Relaxed structures: In0.5Ga0.5As/In0.4375Al0.5625As on In0.5Ga0.5As(001)

Each layer is strained to the substrate's lattice, and an alloy is one quasirandom cell.

Bulk In0.4375Al0.5625As, strained in its (001) plane (9 Al, 16 As and 7 In atoms), relaxed in r2SCAN+rVV10:
32
Lattice="8.3 0 0 0 8.3 0 0 0 11.6305" pbc="T T T"
Al 4.182 4.179 0.779
In 8.262 4.186 0.781
Al 4.184 8.266 0.788
In 8.265 8.263 0.783
As 2.18 4.26 2.183
As 2.171 8.191 2.208
As 6.111 4.15 2.295
As 6.126 8.299 2.319
In 2.125 2.089 3.661
Al 6.178 2.09 3.667
Al 2.122 6.21 3.655
Al 6.179 6.21 3.661
As 0 6.127 4.952
As 8.194 2.172 5.062
As 4.151 6.224 5.087
As 4.264 2.074 5.198
Al 4.178 4.181 6.494
Al 8.265 4.184 6.481
Al 4.182 8.268 6.495
In 8.263 8.267 6.488
As 2.08 4.152 7.79
As 2.181 0.002 7.88
As 6.211 4.262 7.904
As 6.11 8.194 7.995
In 2.137 2.099 9.423
In 6.169 2.098 9.422
In 2.134 6.204 9.423
Al 6.176 6.208 9.424
As 8.198 6.224 10.788
As 0.004 2.075 10.902
As 4.266 6.213 10.993
As 4.154 2.081 11.107

A superlattice of the two layers (14 Al, 48 As, 12 Ga and 22 In atoms), relaxed in r2SCAN:
96
Lattice="8.3 0 0 0 8.3 0 0 0 35.0431" pbc="T T T"
Ga 8.264 4.19 0.626
Ga 4.176 4.181 0.677
Ga 4.186 8.261 0.702
In 8.268 8.268 0.689
As 2.061 4.153 1.963
As 2.182 0.002 2.094
As 6.229 4.248 2.073
As 6.12 8.196 2.206
In 2.114 2.121 3.612
In 6.193 2.113 3.62
In 2.105 6.184 3.611
Ga 6.187 6.179 3.604
As 8.188 6.22 5.015
As 0.006 2.068 5.138
As 4.256 6.117 5.131
As 4.152 2.186 5.253
Ga 4.192 4.191 6.66
In 8.266 4.185 6.65
In 4.186 8.265 6.66
In 8.256 8.254 6.657
As 2.18 4.256 8.07
As 6.126 4.154 8.183
As 2.069 8.19 8.188
As 6.223 0.005 8.302
In 2.104 2.111 9.591
Ga 6.189 2.117 9.612
Ga 2.111 6.183 9.584
Ga 6.197 6.192 9.597
As 0.003 6.115 10.914
As 8.195 2.191 11.02
As 4.154 6.218 11.005
As 4.25 2.076 11.111
Ga 4.178 4.182 12.425
Ga 8.261 4.19 12.444
Ga 4.19 8.262 12.423
In 8.269 8.269 12.422
As 2.088 4.153 13.748
As 2.189 0.003 13.815
As 6.198 4.256 13.862
As 6.119 8.198 13.928
In 2.146 2.096 15.368
In 6.164 2.092 15.372
In 2.137 6.21 15.366
Ga 6.164 6.212 15.367
As 8.196 6.226 16.729
As 0.006 2.072 16.844
As 4.259 6.217 16.946
As 4.155 2.077 17.062
Al 4.184 4.178 18.359
In 8.259 4.186 18.354
Al 4.186 8.267 18.377
In 8.262 8.262 18.359
As 2.178 4.262 19.76
As 2.168 8.188 19.788
As 6.112 4.15 19.877
As 6.128 8.299 19.905
In 2.124 2.09 21.24
Al 2.122 6.209 21.237
Al 6.18 6.209 21.245
Al 6.179 2.091 21.252
As 0 6.127 22.537
As 8.195 2.172 22.648
As 4.151 6.223 22.671
As 4.262 2.074 22.781
Al 4.176 4.18 24.079
Al 8.266 4.184 24.065
Al 4.18 8.267 24.08
In 8.263 8.266 24.076
As 2.08 4.152 25.377
As 2.182 0.002 25.468
As 6.21 4.262 25.489
As 6.108 8.193 25.582
In 2.138 2.1 27.012
In 6.171 2.098 27.01
In 2.134 6.203 27.014
Al 6.176 6.206 27.011
As 8.196 6.222 28.379
As 0.004 2.077 28.495
As 4.267 6.211 28.582
As 4.155 2.082 28.697
Al 4.18 4.178 30.003
In 8.26 4.186 30.009
Al 4.183 8.266 30.006
In 8.264 8.262 30.003
As 2.181 4.259 31.41
As 2.173 8.19 31.426
As 6.122 0 31.54
As 6.106 4.151 31.525
In 2.128 2.084 32.886
Al 6.176 2.087 32.892
Al 2.125 6.213 32.877
Al 6.179 6.214 32.885
As 0.001 6.149 34.166
As 8.195 2.158 34.278
As 4.153 6.228 34.31
As 4.261 2.065 34.422
